Relaxed structures: Fd-3m MgCu2(100) on R-3c AlF3(01-12)

1 cell of MgCu2(100) on 1 of AlF3(01-12), with [01-1] along [2-1-10]; the film is strained by +1.8% and −2.3% in the plane and +0.4% along its normal. The learned potential PET-MAD placed the film on the substrate, for up to three pairs of terminations. DFT then relaxed up to 6 Å on each side of the interface, with the rest of the substrate held and the rest of the film rigid, and the same atoms of each slab alone.

The interface (12 Al, 14 Cu, 36 F and 7 Mg atoms), relaxed in r2SCAN+rVV10:
69
Lattice="4.7951 0 0 0 4.9969 0 0 0 48" pbc="T T F"
F 4.311 1.122 7.194
F 1.106 4.502 8.52
F 1.519 2.048 8.575
Al 0.034 0.986 8.776
Al 2.393 3.463 9.124
F 3.426 4.879 9.238
F 3.85 2.482 9.286
F 0.468 0.884 10.629
F 1.852 3.39 10.769
F 3.352 1.811 12.07
F 3.835 4.304 12.067
Al 0.007 0.793 12.389
Al 2.402 3.288 12.468
F 0.957 2.273 12.786
F 1.441 4.771 12.786
F 4.311 0.692 14.165
F 2.882 3.191 14.165
F 1.441 1.61 15.545
F 0.957 4.108 15.545
Al 0 0.593 15.894
Al 2.398 3.092 15.894
F 3.839 2.075 16.243
F 3.354 4.573 16.243
F 0.484 0.494 17.623
F 1.913 2.993 17.623
F 3.354 1.412 19.002
F 3.839 3.911 19.002
Al 0 0.395 19.351
Al 2.398 2.894 19.351
F 0.957 1.877 19.7
F 1.441 4.376 19.7
F 4.311 0.297 21.08
F 2.882 2.795 21.08
F 1.453 1.213 22.454
F 0.96 3.706 22.46
Al 0.008 0.198 22.794
Al 2.404 2.695 22.827
F 3.851 1.681 23.161
F 3.362 4.18 23.165
F 0.522 0.103 24.508
F 1.934 2.594 24.571
F 3.359 1.003 25.949
F 3.815 3.57 25.953
Al 0.022 0.016 26.202
Al 2.384 2.503 26.342
F 0.924 1.465 26.641
F 1.376 3.98 26.657
F 2.909 2.403 27.965
Mg 3.235 2.432 29.84
Cu 1.95 4.926 30.61
Cu 4.401 4.927 30.551
Mg 0.813 2.429 31.512
Cu 3.204 1.187 32.3
Cu 3.203 3.672 32.301
Mg 0.801 4.928 33.179
Cu 2.008 2.429 34.079
Cu 4.4 2.43 34.069
Mg 3.202 4.928 34.926
Cu 0.805 1.18 35.81
Cu 0.805 3.679 35.811
Mg 3.204 2.429 36.638
Cu 2.005 4.926 37.529
Cu 4.407 4.93 37.533
Mg 0.807 2.426 38.379
Cu 3.201 1.173 39.235
Cu 3.204 3.682 39.232
Mg 0.811 4.927 40.183
Cu 4.439 2.428 40.847
Cu 1.974 2.431 40.853

The strained slab of Fd-3m MgCu2(100) alone (14 Cu and 7 Mg atoms), relaxed in r2SCAN+rVV10:
21
Lattice="4.7951 0 0 0 4.9969 0 0 0 24" pbc="T T F"
Mg 3.219 2.434 6.488
Cu 4.44 4.934 7.25
Cu 1.998 4.933 7.25
Mg 0.822 2.434 8.144
Cu 3.22 1.188 8.966
Cu 3.22 3.681 8.965
Mg 0.822 4.932 9.828
Cu 2.022 2.435 10.712
Cu 4.418 2.435 10.712
Mg 3.22 4.933 11.587
Cu 0.822 1.186 12.449
Cu 0.822 3.684 12.45
Mg 3.221 2.434 13.277
Cu 2.022 4.931 14.168
Cu 4.425 4.935 14.172
Mg 0.825 2.431 15.019
Cu 3.219 1.179 15.874
Cu 3.222 3.687 15.872
Mg 0.829 4.933 16.822
Cu 1.992 2.436 17.492
Cu 4.457 2.434 17.486

The interface (12 Al, 14 Cu, 36 F and 7 Mg atoms), relaxed in r2SCAN+rVV10:
69
Lattice="4.7951 0 0 0 4.9969 0 0 0 46.08" pbc="T T F"
F 4.311 1.122 6.593
F 1.106 4.502 7.919
F 1.519 2.048 7.974
Al 0.034 0.986 8.175
Al 2.393 3.463 8.523
F 3.426 4.879 8.636
F 3.85 2.482 8.685
F 0.468 0.884 10.028
F 1.852 3.39 10.168
F 3.352 1.811 11.469
F 3.835 4.304 11.466
Al 0.007 0.793 11.788
Al 2.402 3.288 11.867
F 0.957 2.273 12.185
F 1.441 4.771 12.185
F 4.311 0.692 13.564
F 2.882 3.191 13.564
F 1.441 1.61 14.944
F 0.957 4.108 14.944
Al 0 0.593 15.293
Al 2.398 3.092 15.293
F 3.839 2.075 15.642
F 3.354 4.573 15.642
F 0.484 0.494 17.022
F 1.913 2.993 17.022
F 3.354 1.412 18.401
F 3.839 3.911 18.401
Al 0 0.395 18.75
Al 2.398 2.894 18.75
F 0.957 1.877 19.099
F 1.441 4.376 19.099
F 4.311 0.297 20.479
F 2.882 2.795 20.479
F 1.435 1.211 21.854
F 0.942 3.704 21.859
Al 4.789 0.196 22.214
Al 2.39 2.695 22.204
F 3.84 1.688 22.555
F 3.343 4.178 22.558
F 0.471 0.1 23.949
F 1.893 2.592 23.933
F 3.305 0.969 25.303
F 3.837 3.5 25.295
Al 2.387 2.48 25.652
Al 4.758 4.988 25.689
F 0.907 1.497 26.013
F 1.435 3.982 25.994
F 2.906 2.388 27.325
Cu 0.409 4.87 28.381
Cu 2.885 4.867 28.394
Mg 3.974 2.358 28.969
Cu 1.595 1.105 30.058
Cu 1.59 3.622 30.055
Mg 3.968 4.859 30.869
Cu 0.36 2.362 31.72
Cu 2.771 2.366 31.753
Mg 1.554 4.862 32.645
Cu 3.956 1.115 33.501
Cu 3.956 3.614 33.502
Mg 1.558 2.363 34.334
Cu 0.365 4.864 35.213
Cu 2.755 4.862 35.215
Mg 3.956 2.363 36.076
Cu 1.559 1.117 36.948
Cu 1.556 3.612 36.947
Mg 3.954 4.862 37.749
Cu 0.348 2.364 38.667
Cu 2.772 2.37 38.664
Mg 1.553 4.862 39.431

The strained slab of Fd-3m MgCu2(100) alone (14 Cu and 7 Mg atoms), relaxed in r2SCAN+rVV10:
21
Lattice="4.7951 0 0 0 4.9969 0 0 0 24" pbc="T T F"
Cu 0.008 4.843 6.494
Cu 2.473 4.842 6.494
Mg 3.638 2.344 7.068
Cu 1.24 1.113 8.099
Cu 1.24 3.574 8.099
Mg 3.638 4.842 8.934
Cu 0.038 2.343 9.816
Cu 2.442 2.343 9.817
Mg 1.24 4.841 10.694
Cu 3.638 1.094 11.56
Cu 3.637 3.592 11.561
Mg 1.24 2.342 12.393
Cu 0.046 4.843 13.273
Cu 2.436 4.84 13.274
Mg 3.637 2.342 14.136
Cu 1.24 1.096 15.007
Cu 1.237 3.591 15.006
Mg 3.635 4.84 15.808
Cu 0.03 2.342 16.726
Cu 2.453 2.348 16.724
Mg 1.234 4.84 17.491
